Relaxed structures from a DFT study of these cases:
- a Si dangling bond (backed by two O and one Si) with added F near the interface of SiO2 on Si(110)
- a Si dangling bond (backed by two O and one Si) near the interface of SiO2 on Si(110)

They can include metastable forms and reference structures, such as a clean host or a free molecule. Learned potentials proposed many of the starting structures, and made any amorphous part.

A periodic cell (FH6O73Si152, charge +1), relaxed in r2SCAN:
232
Lattice="10.8886 0 0 0 11.5491 0 -0.1241 0.8352 31.0585" pbc="T T T"
Si 1.529 4.097 0.518
Si 1.508 0.317 0.59
Si 7.927 2.158 0.61
Si 7.961 6.08 0.625
Si 2.912 2.2 0.75
Si 2.87 6.046 0.665
Si 1.442 7.899 0.655
Si 2.729 9.869 0.682
Si 6.633 0.207 0.82
Si 6.674 4.132 0.833
Si 6.693 8.035 0.844
Si 8.076 9.925 0.791
Si 9.508 2.199 2.415
Si 0.034 4.114 2.418
Si 9.524 6.037 2.431
Si 0.02 0.299 2.471
Si -0.003 7.955 2.533
Si 9.552 9.91 2.602
Si 4.075 6.04 2.684
Si 3.996 9.883 2.672
Si 5.349 0.249 2.75
Si 4.055 2.206 2.776
Si 5.403 4.117 2.768
Si 5.385 7.994 2.76
Si 8.19 2.196 4.432
Si 8.19 6.042 4.435
Si 1.298 0.279 4.483
Si 1.289 4.123 4.458
Si 2.657 6.041 4.542
Si 1.298 7.958 4.51
Si 8.189 9.904 4.533
Si 6.821 0.27 4.562
Si 2.638 2.204 4.604
Si 6.84 4.119 4.582
Si 6.841 7.977 4.573
Si 2.631 9.889 4.553
Si 5.399 0.259 6.444
Si 10.858 0.265 6.43
Si 9.51 2.185 6.401
Si 10.845 4.134 6.409
Si 4.092 6.056 6.421
Si 9.498 6.056 6.403
Si 4.042 9.887 6.442
Si 4.052 2.201 6.483
Si 5.441 4.119 6.477
Si 5.443 7.978 6.462
Si 10.859 7.969 6.452
Si 9.507 9.893 6.471
Si 8.062 2.148 8.277
Si 1.417 4.179 8.277
Si 8.143 6.042 8.335
Si 1.332 0.278 8.356
Si 2.705 2.202 8.411
Si 6.773 4.119 8.412
Si 2.766 6.101 8.355
Si 1.349 7.986 8.367
Si 6.768 7.959 8.405
Si 2.709 9.907 8.389
Si 8.132 9.874 8.379
Si 6.722 11.766 8.377
Si 9.181 1.739 10.276
Si 4.058 2.197 10.329
Si 5.415 4.122 10.329
Si 0.298 4.572 10.281
Si 4.08 6.065 10.314
Si 9.487 6.147 10.27
Si 0.017 7.998 10.317
Si 5.435 7.982 10.347
Si 9.477 9.835 10.31
Si 4.042 9.886 10.337
Si -0.018 11.696 10.293
Si 5.396 11.803 10.325
F 10.23 3.123 10.475
Si 2.68 2.216 12.228
Si 6.781 4.104 12.236
Si 8.158 6.03 12.219
Si 1.312 11.834 12.246
Si 8.023 2.091 12.273
Si 1.453 4.238 12.284
Si 2.791 6.142 12.279
Si 1.342 8.003 12.28
Si 6.782 7.955 12.288
Si 2.698 9.923 12.281
Si 8.151 9.861 12.256
Si 6.702 11.719 12.279
Si 4.058 2.182 14.137
Si 9.524 2.181 14.087
Si -0.03 4.133 14.117
Si 9.501 6.064 14.14
Si 5.419 4.107 14.168
Si 4.13 6.089 14.192
Si -0.018 7.976 14.213
Si 5.442 8.01 14.245
Si 9.496 9.885 14.188
Si -0.025 11.807 14.181
Si 5.372 11.795 14.199
Si 4.01 9.885 14.256
Si 8.219 2.205 16.031
Si 1.447 4.1 15.962
Si 2.71 6.06 16.05
Si 8.071 6.052 16.002
Si 2.762 2.163 16.081
Si 6.785 4.092 16.078
Si 8.089 9.915 16.077
Si 1.319 11.844 16.123
Si 6.786 11.858 16.074
Si 1.29 7.957 16.188
Si 6.723 8.001 16.221
Si 2.654 9.886 16.206
Si 9.494 5.938 17.828
Si 9.634 2.328 17.945
Si 0.169 4.195 17.873
Si 4.112 2.178 18.028
Si 5.447 4.106 18.037
Si 4.026 5.984 17.989
Si 10.673 7.956 18.035
Si 9.422 9.963 17.983
Si 5.458 11.799 18.019
Si -0.047 11.821 18.067
Si 5.286 7.937 18.175
Si 3.994 9.973 18.181
O 8.567 2.759 19.128
O 8.567 5.513 19.13
H 3.199 2.182 19.21
O 1.011 4.34 19.295
O 3.089 5.961 19.338
O 6.43 11.712 19.342
O 6.356 4.128 19.418
O 8.525 10.083 19.362
O 0.876 11.611 19.412
O 6.091 7.661 19.6
O 3.14 10.287 19.564
Si 7.945 4.136 19.728
Si 1.903 5.33 20.23
Si 0.278 7.921 20.324
Si 7.429 10.845 20.273
Si 1.776 10.662 20.377
O 1.022 6.555 20.808
O 1.066 9.266 20.766
H 9.839 7.954 20.964
Si 6.102 8.179 21.131
O 6.648 9.703 21.107
O 8.31 4.119 21.273
O 8.098 11.885 21.307
O 2.505 4.502 21.461
O 4.616 8.214 21.787
O 1.967 11.463 21.75
O 6.978 7.198 22.093
O 3.119 2.098 22.379
O 4.964 3.987 22.362
Si 3.371 3.688 22.531
Si 8.746 4.603 22.734
Si 7.714 0.837 22.8
O 6.622 2.019 22.786
O 9.195 6.167 22.797
Si 2.102 0.982 22.956
O 9.989 3.728 23.248
Si 8.102 7.27 23.279
O 0.728 1.698 23.425
Si 6.097 3.419 23.388
Si 4.438 8.336 23.396
O 8.413 8.865 23.443
O 9.05 1.283 23.561
O 7.385 4.38 23.603
O 7.028 11.17 23.579
O 3.191 9.272 23.767
Si 10.23 2.295 23.968
O 4.128 6.858 24.002
O 5.814 8.932 24.026
O 2.946 4.057 24.058
Si 7.227 9.712 24.198
O 2.696 11.774 24.261
H 0.345 9.231 24.639
O 0.776 10.087 24.61
O 5.355 3.275 24.831
O 7.828 6.845 24.838
Si 2.376 10.263 24.759
Si 3.907 3.799 25.349
Si 3.618 6.695 25.536
O 10.144 2.533 25.576
O 2.013 6.956 25.628
O 7.589 9.913 25.761
O 10.296 7.162 25.905
O 9.086 4.883 26.123
O 4.011 5.232 26.107
Si 8.819 6.477 26.07
H 6.697 0.711 26.282
O 3.268 2.679 26.305
O 2.847 10.011 26.294
O 4.376 7.847 26.368
Si 9.472 3.436 26.737
Si 0.814 7.025 26.706
Si 6.769 10.888 26.782
O 5.296 10.291 26.961
Si 4.067 9.277 27.061
O 8.129 2.797 27.394
O 8.145 7.037 27.425
O 1.371 1.294 27.565
Si 2.648 2.266 27.724
O 0.884 5.737 27.652
O 1.023 8.286 27.683
O 10.473 3.573 28.008
O 7.472 10.857 28.24
O 9.861 12.015 28.337
O 2.176 3.609 28.507
O 9.687 9.411 28.49
O 3.733 1.465 28.626
Si 0.798 4.451 28.6
O 3.852 8.896 28.625
O 7.37 4.948 28.708
Si 0.538 12.111 28.735
O 5.928 2.826 28.842
Si 7.449 3.349 28.756
Si 7.417 6.547 28.771
Si 0.361 9.168 28.843
O 5.911 7.143 28.857
O 1.111 10.604 28.919
Si 8.932 10.792 28.874
Si 4.759 7.992 29.619
Si 4.806 2.042 29.683
O 8.3 2.906 30.08
O 0.56 4.871 30.147
O 8.297 6.978 30.08
O 0.668 1.326 30.164
O 0.475 8.496 30.309
O 3.767 6.989 30.423
O 5.527 0.878 30.544
O 8.864 10.875 30.485
O 5.51 8.993 30.642
H 3.549 10.701 30.602
O 4.02 3.027 30.703
H 5.581 5.03 30.769

A periodic cell (FH6O73Si152, charge +1), relaxed in r2SCAN:
232
Lattice="10.8886 0 0 0 11.5491 0 -0.1241 0.8352 31.0585" pbc="T T T"
Si 1.55 4.103 0.502
Si 1.53 0.317 0.574
Si 7.951 2.158 0.577
Si 7.986 6.08 0.617
Si 1.462 7.902 0.648
Si 2.932 2.204 0.735
Si 2.891 6.051 0.654
Si 2.752 9.869 0.667
Si 6.656 0.209 0.807
Si 6.699 4.132 0.824
Si 6.72 8.036 0.835
Si 8.098 9.927 0.783
Si 9.542 2.2 2.357
Si 0.062 4.119 2.398
Si 9.553 6.042 2.421
Si 0.048 0.297 2.454
Si 0.027 7.959 2.532
Si 9.576 9.91 2.593
Si 5.371 0.247 2.737
Si 4.102 6.046 2.669
Si 4.023 9.88 2.656
Si 4.079 2.206 2.76
Si 5.424 4.121 2.757
Si 5.415 7.994 2.751
Si 8.208 2.195 4.345
Si 1.329 4.132 4.431
Si 8.222 6.041 4.425
Si 1.334 0.276 4.462
Si 6.848 0.269 4.545
Si 2.692 6.047 4.529
Si 1.331 7.964 4.511
Si 2.674 9.893 4.546
Si 8.215 9.901 4.525
Si 2.668 2.205 4.591
Si 6.867 4.121 4.567
Si 6.868 7.971 4.567
Si 9.556 2.195 6.265
Si 0.003 0.263 6.402
Si -0.001 4.136 6.372
Si 4.103 6.049 6.427
Si 9.524 6.051 6.398
Si 4.097 9.89 6.434
Si 5.46 0.276 6.458
Si 4.095 2.202 6.464
Si 5.471 4.12 6.471
Si -0.003 7.967 6.451
Si 5.469 7.969 6.457
Si 9.533 9.893 6.463
Si 8.177 2.196 8.152
Si 1.409 0.253 8.307
Si 1.407 4.144 8.281
Si 8.154 6.054 8.33
Si 6.812 0.273 8.39
Si 2.741 2.2 8.378
Si 6.817 4.119 8.4
Si 2.756 6.066 8.353
Si 1.361 7.968 8.38
Si 6.784 7.97 8.405
Si 2.755 9.876 8.372
Si 8.153 9.889 8.373
Si 9.813 2.191 9.817
Si 0.064 4.185 10.215
Si 0.066 11.755 10.244
Si 5.436 0.286 10.324
Si 4.059 2.196 10.327
Si 5.436 4.105 10.331
Si 4.075 6.04 10.31
Si 9.492 6.045 10.263
Si -0.017 7.969 10.315
Si 5.432 7.971 10.341
Si 4.074 9.899 10.332
Si 9.499 9.894 10.298
F 8.594 2.204 11.082
Si 2.683 2.194 12.238
Si 1.329 4.12 12.209
Si 2.693 6.049 12.229
Si 8.145 6.045 12.218
Si 8.157 9.896 12.25
Si 1.331 11.818 12.239
Si 6.67 4.198 12.341
Si 1.325 7.971 12.26
Si 6.778 7.979 12.278
Si 2.695 9.893 12.267
Si 6.673 11.732 12.332
Si 7.815 2.191 12.655
Si -0.042 4.135 14.132
Si 9.481 6.062 14.141
Si 4.024 2.178 14.165
Si 9.53 2.187 14.206
Si 5.317 4.142 14.247
Si 4.018 6.095 14.176
Si -0.028 7.97 14.209
Si 5.4 7.989 14.222
Si 9.48 9.877 14.19
Si -0.038 11.793 14.172
Si 5.324 11.782 14.238
Si 3.973 9.865 14.262
Si 1.42 4.107 15.985
Si 8.053 6.047 16.006
Si 2.722 2.16 16.101
Si 8.166 2.192 16.106
Si 6.749 4.099 16.109
Si 2.666 6.075 16.074
Si 8.058 9.896 16.072
Si 1.289 11.836 16.131
Si 6.751 11.836 16.102
Si 1.245 7.96 16.208
Si 6.683 7.981 16.207
Si 2.623 9.876 16.216
Si 9.462 5.934 17.843
Si 0.138 4.191 17.895
Si 4.079 2.173 18.042
Si 9.604 2.32 17.996
Si 3.998 5.99 18.004
Si 9.382 9.951 17.986
Si 5.422 11.792 18.043
Si 5.412 4.104 18.064
Si 10.636 7.953 18.057
Si 10.808 11.805 18.074
Si 5.271 7.933 18.179
Si 3.968 9.959 18.187
O 8.518 5.508 19.131
H 3.169 2.174 19.226
O 8.552 2.755 19.188
O 0.989 4.337 19.312
O 3.052 5.979 19.346
O 6.321 4.11 19.445
O 8.478 10.085 19.358
O 0.85 11.585 19.411
O 6.388 11.72 19.37
O 6.09 7.669 19.599
O 3.111 10.258 19.571
Si 7.91 4.137 19.753
Si 1.88 5.332 20.245
Si 0.249 7.917 20.346
Si 7.399 10.85 20.285
Si 1.754 10.648 20.385
O 0.99 6.548 20.829
O 1.038 9.259 20.793
H 9.809 7.953 20.981
Si 6.096 8.177 21.134
O 6.628 9.706 21.124
O 8.273 4.15 21.296
O 8.087 11.886 21.31
O 2.505 4.505 21.466
O 1.962 11.469 21.743
O 4.609 8.2 21.786
O 6.982 7.2 22.092
O 3.127 2.1 22.377
O 4.968 3.997 22.371
Si 3.374 3.691 22.535
Si 7.714 0.844 22.805
O 6.63 2.033 22.791
Si 8.74 4.614 22.752
O 9.198 6.175 22.811
Si 2.106 0.985 22.951
O 9.988 3.729 23.235
Si 8.103 7.282 23.28
O 0.733 1.705 23.415
Si 6.1 3.428 23.4
Si 4.437 8.334 23.396
O 8.41 8.878 23.435
O 9.056 1.282 23.558
O 7.386 4.387 23.633
O 7.022 11.182 23.586
O 3.188 9.268 23.763
Si 10.235 2.299 23.959
O 4.137 6.856 24.006
O 5.813 8.938 24.019
O 2.946 4.058 24.062
Si 7.223 9.72 24.196
O 2.697 11.772 24.253
O 0.776 10.088 24.608
H 0.341 9.235 24.659
O 5.354 3.275 24.838
O 7.832 6.863 24.841
Si 2.376 10.262 24.756
Si 3.906 3.801 25.353
Si 3.626 6.698 25.54
O 10.157 2.543 25.565
O 2.022 6.964 25.623
O 7.59 9.913 25.758
O 10.307 7.179 25.897
O 9.106 4.896 26.108
O 4.012 5.233 26.111
Si 8.832 6.49 26.064
H 6.717 0.716 26.287
O 3.27 2.676 26.305
O 2.85 10.012 26.289
O 4.385 7.852 26.368
Si 9.481 3.447 26.723
Si 0.823 7.028 26.7
Si 6.776 10.891 26.781
O 5.297 10.305 26.948
Si 4.074 9.285 27.057
O 8.131 2.808 27.362
O 8.165 7.044 27.422
O 1.374 1.291 27.555
O 0.89 5.731 27.634
Si 2.651 2.261 27.722
O 1.036 8.28 27.688
O 10.474 3.575 28.001
O 7.478 10.847 28.239
O 9.866 12.012 28.325
O 2.178 3.605 28.504
O 9.697 9.407 28.482
O 3.734 1.459 28.626
Si 0.802 4.451 28.59
O 3.868 8.909 28.623
Si 7.446 3.353 28.725
O 7.364 4.952 28.683
Si 0.543 12.109 28.727
O 5.929 2.822 28.809
Si 7.43 6.55 28.763
O 5.929 7.157 28.846
Si 0.37 9.166 28.842
O 1.119 10.603 28.913
Si 8.942 10.788 28.866
Si 4.777 8.002 29.613
Si 4.818 2.042 29.67
O 8.302 2.905 30.042
O 0.572 4.88 30.136
O 8.316 6.967 30.071
O 0.676 1.325 30.155
O 0.481 8.5 30.311
O 3.787 6.994 30.411
O 5.548 0.883 30.53
O 8.885 10.875 30.477
O 5.529 8.999 30.639
H 3.572 10.699 30.587
O 4.041 3.033 30.689
H 5.606 5.038 30.761

A periodic cell (FH6O73Si152, charge +1), relaxed in HSE06:
232
Lattice="10.8886 0 0 0 11.5491 0 -0.1241 0.8352 31.0585" pbc="T T T"
Si 1.553 4.098 0.519
Si 1.538 0.313 0.608
Si 7.954 2.163 0.607
Si 7.984 6.081 0.635
Si 2.893 6.049 0.668
Si 1.466 7.901 0.671
Si 2.756 9.866 0.702
Si 6.652 0.217 0.832
Si 2.935 2.203 0.762
Si 8.086 9.93 0.799
Si 6.702 4.134 0.852
Si 6.714 8.035 0.853
Si 9.543 2.2 2.382
Si 0.061 4.119 2.411
Si 9.553 6.041 2.436
Si 0.046 0.296 2.475
Si 0.024 7.959 2.547
Si 9.576 9.91 2.602
Si 4.103 6.044 2.685
Si 4.026 9.88 2.685
Si 5.37 0.248 2.762
Si 4.084 2.208 2.782
Si 5.427 4.122 2.781
Si 5.413 7.993 2.769
Si 8.209 2.195 4.364
Si 1.327 4.132 4.442
Si 8.224 6.04 4.436
Si 1.334 0.276 4.478
Si 2.689 6.047 4.539
Si 1.33 7.964 4.522
Si 8.216 9.9 4.534
Si 6.853 0.268 4.561
Si 2.666 2.207 4.604
Si 6.871 4.122 4.586
Si 6.872 7.97 4.578
Si 2.671 9.893 4.565
Si 9.557 2.195 6.28
Si 0.002 0.262 6.412
Si -0.002 4.136 6.381
Si 4.105 6.05 6.431
Si 9.525 6.052 6.406
Si 4.101 9.889 6.444
Si 5.46 0.275 6.466
Si 4.097 2.202 6.47
Si 5.469 4.121 6.479
Si -0.003 7.967 6.458
Si 5.471 7.969 6.463
Si 9.534 9.892 6.469
Si 8.171 2.196 8.162
Si 1.415 0.25 8.308
Si 1.412 4.146 8.281
Si 8.153 6.054 8.332
Si 6.812 0.271 8.394
Si 2.741 2.2 8.379
Si 6.816 4.122 8.404
Si 2.758 6.068 8.354
Si 1.362 7.968 8.381
Si 6.785 7.97 8.409
Si 2.758 9.873 8.375
Si 8.153 9.889 8.375
Si 9.82 2.192 9.813
Si 0.069 4.19 10.209
Si 0.071 11.751 10.236
Si 5.434 0.285 10.322
Si 4.06 2.196 10.323
Si 5.434 4.106 10.328
Si 4.075 6.042 10.309
Si 9.495 6.046 10.259
Si -0.016 7.969 10.312
Si 5.433 7.972 10.341
Si 4.075 9.898 10.333
Si 9.501 9.894 10.294
F 8.63 2.201 11.103
Si 2.682 2.194 12.229
Si 1.331 4.12 12.202
Si 2.693 6.05 12.223
Si 8.147 6.047 12.209
Si 8.159 9.896 12.243
Si 1.332 11.817 12.231
Si 6.673 4.2 12.33
Si 1.327 7.972 12.252
Si 6.781 7.979 12.273
Si 2.696 9.894 12.262
Si 6.675 11.73 12.324
Si 7.815 2.192 12.653
Si 4.028 2.178 14.147
Si -0.042 4.136 14.122
Si 9.485 6.064 14.127
Si 9.532 2.188 14.204
Si 5.316 4.143 14.23
Si 4.021 6.098 14.165
Si -0.025 7.971 14.196
Si 5.404 7.99 14.214
Si 9.482 9.876 14.18
Si -0.038 11.793 14.16
Si 5.325 11.781 14.226
Si 3.976 9.864 14.252
Si 1.429 4.107 15.966
Si 8.052 6.05 15.985
Si 2.729 2.159 16.08
Si 8.168 2.193 16.096
Si 6.756 4.1 16.08
Si 2.67 6.078 16.061
Si 8.057 9.896 16.058
Si 1.296 11.836 16.11
Si 6.754 11.837 16.085
Si 1.245 7.96 16.193
Si 6.683 7.982 16.2
Si 2.623 9.875 16.2
Si 9.465 5.931 17.816
Si 0.145 4.194 17.873
Si 4.09 2.173 18.013
Si 9.614 2.324 17.974
Si 5.426 4.1 18.031
Si 4.008 5.981 17.986
Si 10.629 7.955 18.035
Si 9.384 9.96 17.969
Si 5.424 11.788 18.023
Si 10.814 11.81 18.048
Si 5.265 7.933 18.173
Si 3.964 9.962 18.171
O 8.526 5.5 19.101
H 3.184 2.183 19.197
O 8.579 2.755 19.177
O 0.989 4.341 19.29
O 3.074 5.942 19.33
O 8.49 10.107 19.342
O 6.338 4.096 19.404
O 0.852 11.596 19.385
O 6.384 11.708 19.351
O 3.108 10.275 19.55
O 6.072 7.673 19.596
Si 7.921 4.133 19.728
Si 1.886 5.325 20.225
Si 0.257 7.917 20.319
Si 7.4 10.853 20.269
Si 1.748 10.658 20.361
O 1.013 6.558 20.791
O 1.038 9.265 20.751
H 9.826 7.943 20.969
Si 6.1 8.18 21.13
O 6.642 9.701 21.103
O 8.268 4.157 21.271
O 8.07 11.892 21.301
O 2.487 4.504 21.46
O 1.933 11.467 21.728
O 4.62 8.21 21.793
O 6.984 7.206 22.089
O 3.082 2.097 22.359
O 4.942 3.97 22.358
Si 3.349 3.68 22.525
Si 8.718 4.609 22.734
Si 7.697 0.834 22.798
O 6.616 2.022 22.793
O 9.184 6.165 22.804
Si 2.072 0.979 22.939
O 9.951 3.712 23.229
Si 8.1 7.276 23.282
O 0.701 1.693 23.412
Si 6.078 3.418 23.386
Si 4.444 8.338 23.4
O 8.413 8.868 23.437
O 9.034 1.266 23.562
O 7.356 4.389 23.599
O 7.009 11.165 23.567
O 3.21 9.288 23.764
Si 10.206 2.289 23.959
O 4.116 6.868 24.007
O 5.826 8.919 24.026
O 2.934 4.045 24.054
Si 7.228 9.713 24.192
O 2.676 11.776 24.239
O 0.792 10.067 24.62
H 0.374 9.209 24.664
O 5.341 3.272 24.827
O 7.843 6.857 24.844
Si 2.388 10.267 24.757
Si 3.896 3.798 25.343
Si 3.614 6.699 25.54
O 10.131 2.541 25.563
O 2.013 6.96 25.642
O 7.603 9.927 25.745
O 10.305 7.163 25.926
O 9.09 4.891 26.12
O 4.004 5.231 26.093
Si 8.827 6.483 26.078
H 6.704 0.717 26.281
O 3.266 2.681 26.305
O 2.879 10.024 26.285
O 4.376 7.844 26.373
Si 9.479 3.447 26.733
Si 0.821 7.032 26.725
Si 6.789 10.893 26.775
O 5.323 10.283 26.956
Si 4.089 9.28 27.06
O 8.143 2.811 27.399
O 8.153 7.035 27.433
O 1.394 1.29 27.588
Si 2.663 2.27 27.731
O 0.901 5.751 27.674
O 1.032 8.292 27.698
O 10.492 3.587 27.99
O 7.505 10.862 28.222
O 9.889 12.014 28.359
O 2.188 3.615 28.502
O 9.708 9.415 28.515
O 3.758 1.483 28.629
Si 0.813 4.454 28.602
O 3.885 8.906 28.625
O 7.374 4.954 28.713
Si 7.461 3.359 28.76
Si 7.429 6.549 28.782
Si 0.563 12.107 28.757
O 5.947 2.832 28.851
O 5.928 7.148 28.866
Si 0.38 9.171 28.863
O 1.134 10.601 28.938
Si 8.951 10.796 28.882
Si 4.779 7.999 29.625
Si 4.824 2.055 29.693
O 8.314 2.92 30.079
O 8.309 6.97 30.091
O 0.698 1.315 30.185
O 0.584 4.859 30.152
O 0.499 8.504 30.329
O 3.781 7.002 30.425
O 8.855 10.881 30.488
O 5.542 0.896 30.56
H 3.579 10.697 30.625
O 4.033 3.035 30.708
O 5.532 8.989 30.655
H 5.606 5.034 30.791

A periodic cell (FH6O73Si152, charge -1), relaxed in HSE06:
232
Lattice="10.8886 0 0 0 11.5491 0 -0.1241 0.8352 31.0585" pbc="T T T"
Si 1.532 4.096 0.548
Si 1.515 0.314 0.641
Si 7.938 2.165 0.647
Si 2.875 6.049 0.693
Si 7.967 6.084 0.654
Si 1.446 7.9 0.693
Si 2.736 9.867 0.735
Si 2.916 2.201 0.79
Si 8.068 9.932 0.821
Si 6.631 0.219 0.851
Si 6.68 4.136 0.867
Si 6.693 8.036 0.874
Si 9.513 2.202 2.441
Si 0.039 4.118 2.443
Si 0.022 0.3 2.509
Si 9.527 6.04 2.46
Si -0.002 7.959 2.562
Si 9.55 9.912 2.627
Si 4.08 6.043 2.708
Si 4.005 9.884 2.715
Si 5.352 0.253 2.777
Si 4.062 2.21 2.806
Si 5.409 4.123 2.796
Si 5.391 7.994 2.788
Si 8.196 2.197 4.449
Si 1.306 0.281 4.517
Si 1.298 4.13 4.48
Si 8.195 6.04 4.463
Si 1.304 7.965 4.536
Si 6.826 0.274 4.582
Si 2.646 2.208 4.634
Si 6.844 4.12 4.606
Si 2.662 6.048 4.562
Si 6.841 7.971 4.606
Si 2.644 9.895 4.592
Si 8.188 9.903 4.56
Si 9.504 2.197 6.411
Si 10.854 4.125 6.422
Si 9.503 6.05 6.429
Si 5.435 0.27 6.483
Si 10.859 0.277 6.454
Si 4.071 2.204 6.506
Si 5.442 4.13 6.495
Si 4.068 6.049 6.459
Si 5.438 7.97 6.495
Si 10.854 7.969 6.467
Si 4.066 9.893 6.474
Si 9.512 9.899 6.492
Si 1.353 4.135 8.341
Si 1.361 0.263 8.365
Si 6.78 0.267 8.402
Si 2.701 2.202 8.413
Si 8.161 2.199 8.352
Si 6.784 4.131 8.411
Si 2.707 6.061 8.378
Si 8.133 6.053 8.355
Si 1.337 7.972 8.382
Si 6.776 7.973 8.429
Si 2.709 9.884 8.399
Si 8.133 9.895 8.397
Si 4.049 2.199 10.333
Si 9.588 2.196 10.255
Si 0.008 4.139 10.271
Si 5.414 4.141 10.344
Si 9.504 6.046 10.278
Si 4.051 6.052 10.307
Si -0.024 7.973 10.315
Si 5.407 7.974 10.349
Si 4.05 9.894 10.334
Si 9.509 9.902 10.311
Si 0.014 11.807 10.295
Si 5.414 11.806 10.34
F 6.906 2.199 10.469
Si 8.035 2.194 12.04
Si 2.669 2.197 12.229
Si 1.335 4.141 12.216
Si 2.696 6.062 12.228
Si 8.15 6.072 12.214
Si 8.161 9.877 12.247
Si 1.335 11.805 12.245
Si 6.775 4.183 12.281
Si 1.328 7.977 12.26
Si 6.786 7.983 12.269
Si 2.698 9.891 12.269
Si 6.776 11.754 12.277
Si 9.46 2.189 13.998
Si 4.074 2.182 14.114
Si -0.051 4.098 14.117
Si 4.071 6.079 14.14
Si 9.509 6.059 14.122
Si 5.396 4.13 14.171
Si -0.02 7.974 14.198
Si 5.418 7.994 14.207
Si 4.028 9.892 14.227
Si 9.507 9.889 14.172
Si -0.047 11.838 14.153
Si 5.407 11.804 14.171
Si 1.451 4.103 15.936
Si 2.767 2.163 16.048
Si 8.226 2.199 15.984
Si 2.703 6.066 16.031
Si 8.068 6.05 15.975
Si 8.073 9.907 16.044
Si 6.791 4.086 16.052
Si 1.318 11.847 16.082
Si 6.788 11.861 16.064
Si 1.293 7.965 16.163
Si 6.705 7.987 16.188
Si 2.657 9.894 16.169
Si 0.171 4.191 17.837
Si 9.493 5.932 17.792
Si 9.63 2.33 17.895
Si 9.41 9.97 17.943
Si 4.119 2.18 17.989
Si 5.463 4.101 17.997
Si 4.032 5.972 17.957
Si 10.66 7.962 17.997
Si -0.048 11.825 18.015
Si 5.455 11.795 17.996
Si 5.273 7.937 18.147
Si 3.981 9.978 18.145
O 8.594 2.753 19.114
O 8.586 5.503 19.112
H 3.221 2.194 19.181
O 0.991 4.34 19.28
O 3.111 5.911 19.32
O 8.53 10.112 19.34
O 6.398 11.696 19.348
O 6.369 4.118 19.387
O 0.851 11.616 19.384
O 3.122 10.296 19.535
O 6.073 7.674 19.588
Si 7.955 4.127 19.686
Si 1.898 5.325 20.193
Si 7.424 10.846 20.248
Si 0.278 7.922 20.272
Si 1.755 10.666 20.333
O 1.052 9.271 20.732
O 1.045 6.571 20.765
H 9.856 7.938 20.948
Si 6.108 8.181 21.111
O 6.677 9.692 21.102
O 8.296 4.112 21.244
O 8.077 11.886 21.302
O 2.471 4.507 21.456
O 1.928 11.458 21.725
O 4.632 8.226 21.792
O 6.972 7.2 22.091
O 4.926 3.958 22.346
O 3.059 2.096 22.364
Si 3.33 3.68 22.511
Si 8.715 4.589 22.703
Si 7.687 0.823 22.789
O 6.591 1.999 22.793
O 9.175 6.147 22.788
Si 2.054 0.969 22.93
O 9.943 3.708 23.242
Si 8.095 7.258 23.273
O 0.681 1.675 23.422
Si 6.065 3.406 23.367
Si 4.45 8.338 23.393
O 8.417 8.849 23.443
O 9.01 1.269 23.573
O 7.346 4.375 23.564
O 7.01 11.15 23.567
O 3.219 9.289 23.767
Si 10.19 2.283 23.967
O 2.924 4.047 24.046
O 4.105 6.87 24.001
O 5.827 8.908 24.041
Si 7.233 9.7 24.19
O 2.663 11.775 24.238
H 0.403 9.172 24.595
O 0.797 10.043 24.629
O 5.333 3.275 24.815
O 7.838 6.836 24.838
Si 2.391 10.265 24.756
Si 3.886 3.796 25.332
Si 3.599 6.697 25.532
O 10.113 2.534 25.574
O 1.998 6.957 25.641
O 7.612 9.918 25.744
O 10.29 7.149 25.932
O 9.07 4.88 26.136
O 3.993 5.23 26.083
Si 8.809 6.473 26.084
O 3.256 2.681 26.298
O 2.887 10.03 26.285
H 6.697 12.251 26.27
O 4.361 7.838 26.371
Si 0.808 7.031 26.73
Si 9.467 3.438 26.751
Si 6.793 10.882 26.772
O 5.332 10.263 26.956
Si 4.087 9.274 27.064
O 8.139 2.801 27.43
O 8.129 7.035 27.433
O 1.39 1.296 27.599
Si 2.661 2.276 27.732
O 0.892 5.755 27.684
O 1.019 8.298 27.693
O 10.493 3.588 27.995
O 7.509 10.866 28.217
O 9.888 12.016 28.374
O 2.189 3.626 28.493
O 9.705 9.421 28.523
O 3.764 1.493 28.619
Si 0.81 4.457 28.615
O 3.878 8.901 28.625
O 7.38 4.955 28.714
Si 7.457 3.36 28.792
Si 7.414 6.551 28.794
Si 0.563 12.11 28.773
O 5.936 2.849 28.873
O 5.905 7.136 28.869
Si 0.377 9.174 28.871
O 1.134 10.603 28.93
Si 8.947 10.8 28.898
Si 4.764 7.994 29.64
Si 4.812 2.062 29.709
O 8.306 2.925 30.11
O 8.288 6.981 30.098
O 0.698 1.313 30.198
O 0.58 4.856 30.161
O 0.501 8.505 30.328
O 3.757 7.007 30.434
O 8.833 10.88 30.497
O 5.535 0.9 30.561
H 3.547 10.703 30.647
O 4 3.03 30.713
O 5.526 8.986 30.654
H 5.603 5.028 30.789
